Relaxed structures: C2/m AlNbO4(001) on Cmcm KCuO2(110)

3 cells of AlNbO4(001) on 2 of KCuO2(110), with [130] along [1-12]; the film is strained by +2.1% and −4.0% in the plane and +0.7% along its normal. The learned potential PET-MAD placed the film on the substrate, for up to three pairs of terminations. DFT then relaxed up to 6 Å on each side of the interface, with the rest of the substrate held and the rest of the film rigid, and the same atoms of each slab alone.

The interface (18 Al, 24 Cu, 24 K, 18 Nb and 120 O atoms), relaxed in r2SCAN+rVV10:
204
Lattice="5.4063 6.1815 0 -5.4063 6.1815 0 0 0 56" pbc="T T F"
K -1.35 7.038 7.38
K 4.056 7.038 7.38
O 0.019 5.05 8.27
O -2.715 5.05 8.274
O 2.691 5.05 8.274
O 0.019 11.231 8.27
Cu -1.349 3.885 8.519
Cu 1.355 3.853 8.515
Cu 1.355 10.035 8.515
Cu -1.349 10.067 8.519
O -0.011 2.684 8.803
O -2.688 8.867 8.808
O -0.011 8.866 8.803
O 2.718 8.867 8.808
K -4.054 6.824 9.827
K 1.352 6.824 9.827
K -1.351 2.689 11.393
K -1.351 8.871 11.393
O 0.026 0.595 12.249
O -2.729 6.777 12.249
O 0.026 6.777 12.249
O 2.678 6.777 12.249
Cu -4.055 5.602 12.685
Cu 1.352 5.602 12.685
Cu -1.352 5.657 12.664
Cu 4.055 5.657 12.664
O -2.678 4.483 13.1
O -0.025 4.483 13.1
O 2.729 4.483 13.1
O -0.025 10.664 13.1
K 1.352 2.365 13.886
K 1.352 8.547 13.886
K -1.352 4.209 15.495
K -1.352 10.39 15.495
O 0.026 2.091 16.281
O -2.729 8.273 16.281
O 0.025 8.273 16.281
O 2.678 8.273 16.281
Cu -4.055 7.098 16.717
Cu 1.352 7.098 16.717
Cu -1.352 7.154 16.696
Cu 4.055 7.154 16.696
O -2.678 5.979 17.132
O -0.026 5.979 17.132
O 2.729 5.979 17.132
O -0.026 12.16 17.132
K 1.352 3.862 17.918
K 1.352 10.043 17.918
K -1.352 5.705 19.528
K 4.055 5.705 19.528
O -2.729 3.588 20.314
O 0.025 3.588 20.314
O 2.678 3.588 20.314
O 0.026 9.769 20.314
Cu 1.352 2.413 20.749
Cu -1.352 2.469 20.729
Cu -1.352 8.65 20.729
Cu 1.352 8.594 20.749
O -0.026 1.294 21.165
O -2.678 7.475 21.165
O -0.026 7.475 21.165
O 2.729 7.475 21.165
K -4.055 5.358 21.95
K 1.352 5.358 21.95
K -1.352 7.201 23.56
K 4.055 7.201 23.56
O -2.729 5.084 24.346
O 0.026 5.084 24.346
O 2.678 5.084 24.346
O 0.025 11.265 24.346
Cu 1.352 3.909 24.782
Cu -1.352 3.965 24.761
Cu -1.352 10.146 24.761
Cu 1.352 10.091 24.782
O -0.027 2.815 25.234
O -2.68 8.97 25.17
O -0.024 8.972 25.173
O 2.73 8.996 25.233
K -4.074 6.869 25.999
K 1.367 6.869 25.99
K -1.358 8.815 27.493
K -1.355 2.867 27.871
O 0.09 0.765 28.384
O 2.594 6.948 28.372
Cu 4.044 5.829 28.566
O -2.638 6.713 28.569
O -0.089 6.713 28.565
O 2.766 4.593 28.753
O -0.089 10.775 28.783
Cu -4.093 5.707 28.943
Cu 1.369 5.708 28.929
Cu -1.362 5.665 29.282
K 1.849 2.586 29.79
O -2.839 4.629 29.822
O 0.119 4.633 29.819
K 0.852 8.755 29.777
O -1.332 8.998 31.538
O 2.207 5.014 31.747
O -3.171 6.912 31.739
O 0.463 6.857 31.74
O 0.263 2.715 31.772
Al -3.088 4.544 31.82
Al 0.375 4.572 31.815
O 4.055 6.54 31.773
O 2.417 8.875 31.766
O 0.508 11.21 31.755
O -1.366 5.215 31.937
Al -1.343 10.774 31.977
Nb 0.423 0.959 32.341
Nb 2.276 7.119 32.341
Nb -1.354 7.266 32.322
O -3.181 4.55 33.725
O 0.474 4.57 33.722
O -1.351 10.682 33.778
O 0.428 1.079 34.117
O 2.273 7.254 34.116
O -1.353 7.431 34.095
Nb -3.157 4.642 35.51
Nb 0.45 4.645 35.508
Nb 4.053 4.64 35.576
O -1.354 5.259 35.746
O 2.251 5.227 35.819
O 0.449 11.41 35.817
Al -1.353 7.226 35.941
Al 0.449 1.04 35.954
Al 2.252 7.22 35.954
O 0.44 2.882 36.143
O -3.155 6.834 36.138
O 0.449 6.833 36.138
O 2.26 9.061 36.145
O 4.053 6.824 36.158
O -1.352 9.062 36.192
O 0.448 0.902 37.911
O -3.154 4.842 37.869
O 0.45 4.842 37.869
O 4.054 4.842 37.869
O -1.354 7.083 37.911
O 2.25 7.083 37.911
Al -3.155 6.675 38.125
Al 0.449 6.675 38.125
Al 4.053 6.675 38.125
O -1.352 2.49 38.296
O -3.154 8.672 38.296
O 0.45 8.672 38.296
Nb 0.45 3.096 38.517
Nb -1.352 9.278 38.517
Nb 2.252 9.278 38.517
O -3.156 6.511 39.955
O 0.448 6.511 39.955
O 4.053 6.511 39.955
O 0.45 3.249 40.306
O -1.352 9.431 40.306
O 2.252 9.431 40.306
Nb -3.155 6.668 41.743
Nb 0.449 6.668 41.743
Nb 4.054 6.668 41.743
O 0.449 1.086 41.966
O -1.353 7.268 41.966
O 2.251 7.267 41.966
Al 0.448 3.089 42.137
Al -1.354 9.27 42.137
Al 2.25 9.27 42.137
O -1.353 2.675 42.347
O 2.251 2.675 42.347
O 0.449 8.857 42.347
O -3.154 4.921 42.391
O 0.45 4.921 42.391
O 4.055 4.921 42.391
O 0.449 2.917 44.118
O -3.154 6.878 44.09
O 0.45 6.878 44.09
O 4.054 6.878 44.09
O -1.353 9.099 44.118
O 2.251 9.099 44.118
Al -1.353 2.526 44.348
Al -3.155 8.707 44.348
Al 0.449 8.707 44.348
O -1.353 4.51 44.461
O 2.251 4.51 44.461
O 0.449 10.691 44.461
Nb -3.156 5.114 44.688
Nb 0.449 5.114 44.688
Nb 4.053 5.114 44.688
O -1.356 2.43 46.204
O -3.158 8.612 46.204
O 0.446 8.612 46.204
O -3.155 5.244 46.471
O 0.449 5.244 46.471
O 4.053 5.244 46.471
Nb -1.356 2.549 47.995
Nb -3.158 8.731 47.995
Nb 0.446 8.731 47.995
Al -3.158 5.182 48.268
Al 0.447 5.182 48.268
Al 4.051 5.182 48.268
O 0.446 3.105 48.464
O -1.355 4.727 48.523
O 2.25 4.727 48.523
O -1.356 9.286 48.464
O 2.248 9.286 48.464
O 0.448 10.909 48.523
O -3.158 6.988 48.608
O 0.446 6.988 48.608
O 4.05 6.988 48.608

The strained slab of C2/m AlNbO4(001) alone (18 Al, 18 Nb and 72 O atoms), relaxed in r2SCAN+rVV10:
108
Lattice="5.4063 6.1815 0 -5.4063 6.1815 0 0 0 30.24" pbc="T T F"
O 2.248 8.845 6.618
O 0.227 2.873 6.674
O -3.159 7.144 6.668
O -1.139 9.055 6.673
O 2.247 5.02 6.787
O -1.509 5.134 6.785
O 0.417 6.594 6.789
O 4.078 6.593 6.789
O 0.597 11.315 6.785
Al -3.159 4.408 7.042
Al 0.353 4.653 7.01
Al -1.265 10.835 7.01
Nb 0.458 1.131 7.257
Nb 2.248 7.109 7.275
Nb -1.369 7.312 7.258
O -3.159 4.406 8.832
O 0.402 4.563 8.808
O -1.314 10.744 8.808
O 0.475 1.186 9.057
O 2.248 7.3 9.063
O -1.387 7.368 9.057
Nb -3.159 4.648 10.604
Nb 0.439 4.665 10.591
Nb 4.056 4.665 10.591
O -1.364 5.273 10.809
O 2.248 5.255 10.809
O 0.452 11.455 10.809
Al 0.451 1.067 10.91
Al -1.362 7.248 10.91
Al 2.248 7.236 10.918
O 0.443 6.85 11.145
O 4.051 6.85 11.146
O 0.44 2.894 11.19
O -3.159 6.855 11.153
O -1.351 9.075 11.19
O 2.248 9.062 11.209
O 0.445 0.912 12.925
O -3.157 4.853 12.883
O 0.447 4.853 12.883
O 4.051 4.853 12.883
O -1.357 7.094 12.925
O 2.247 7.094 12.925
Al -3.159 6.686 13.139
Al 0.446 6.686 13.139
Al 4.05 6.686 13.139
O -1.355 2.501 13.31
O -3.157 8.682 13.31
O 0.447 8.682 13.31
Nb 0.447 3.107 13.531
Nb -1.355 9.288 13.531
Nb 2.249 9.288 13.531
O -3.159 6.522 14.969
O 0.445 6.522 14.969
O 4.049 6.522 14.969
O 0.447 3.26 15.32
O -1.355 9.441 15.32
O 2.249 9.441 15.32
Nb -3.158 6.678 16.757
Nb 0.446 6.678 16.757
Nb 4.05 6.678 16.757
O 0.446 1.097 16.98
O -1.356 7.278 16.98
O 2.248 7.278 16.98
Al 0.445 3.099 17.151
Al -1.357 9.281 17.151
Al 2.247 9.281 17.151
O -1.357 2.686 17.361
O 2.248 2.686 17.361
O -3.157 4.931 17.405
O 0.447 4.931 17.405
O 4.051 4.931 17.405
O 0.445 8.867 17.361
O 0.446 2.928 19.132
O -3.158 6.889 19.104
O 0.447 6.889 19.104
O 4.051 6.889 19.104
O -1.357 9.109 19.132
O 2.248 9.109 19.132
Al -1.356 2.536 19.362
Al -3.159 8.717 19.362
Al 0.446 8.717 19.362
O -1.356 4.52 19.475
O 2.248 4.52 19.475
O 0.446 10.702 19.475
Nb -3.159 5.124 19.702
Nb 0.446 5.124 19.702
Nb 4.05 5.124 19.702
O -1.359 2.441 21.218
O -3.161 8.623 21.218
O 0.443 8.623 21.218
O -3.159 5.255 21.485
O 0.446 5.255 21.485
O 4.05 5.255 21.485
Nb -1.359 2.56 23.009
Nb -3.162 8.741 23.009
Nb 0.443 8.741 23.009
Al -3.161 5.192 23.282
Al 0.443 5.192 23.282
Al 4.048 5.192 23.282
O 0.443 3.115 23.478
O -1.358 4.737 23.537
O 2.247 4.737 23.537
O -1.359 9.297 23.478
O 2.245 9.297 23.478
O 0.444 10.919 23.537
O -3.161 6.999 23.622
O 0.443 6.999 23.622
O 4.047 6.999 23.622
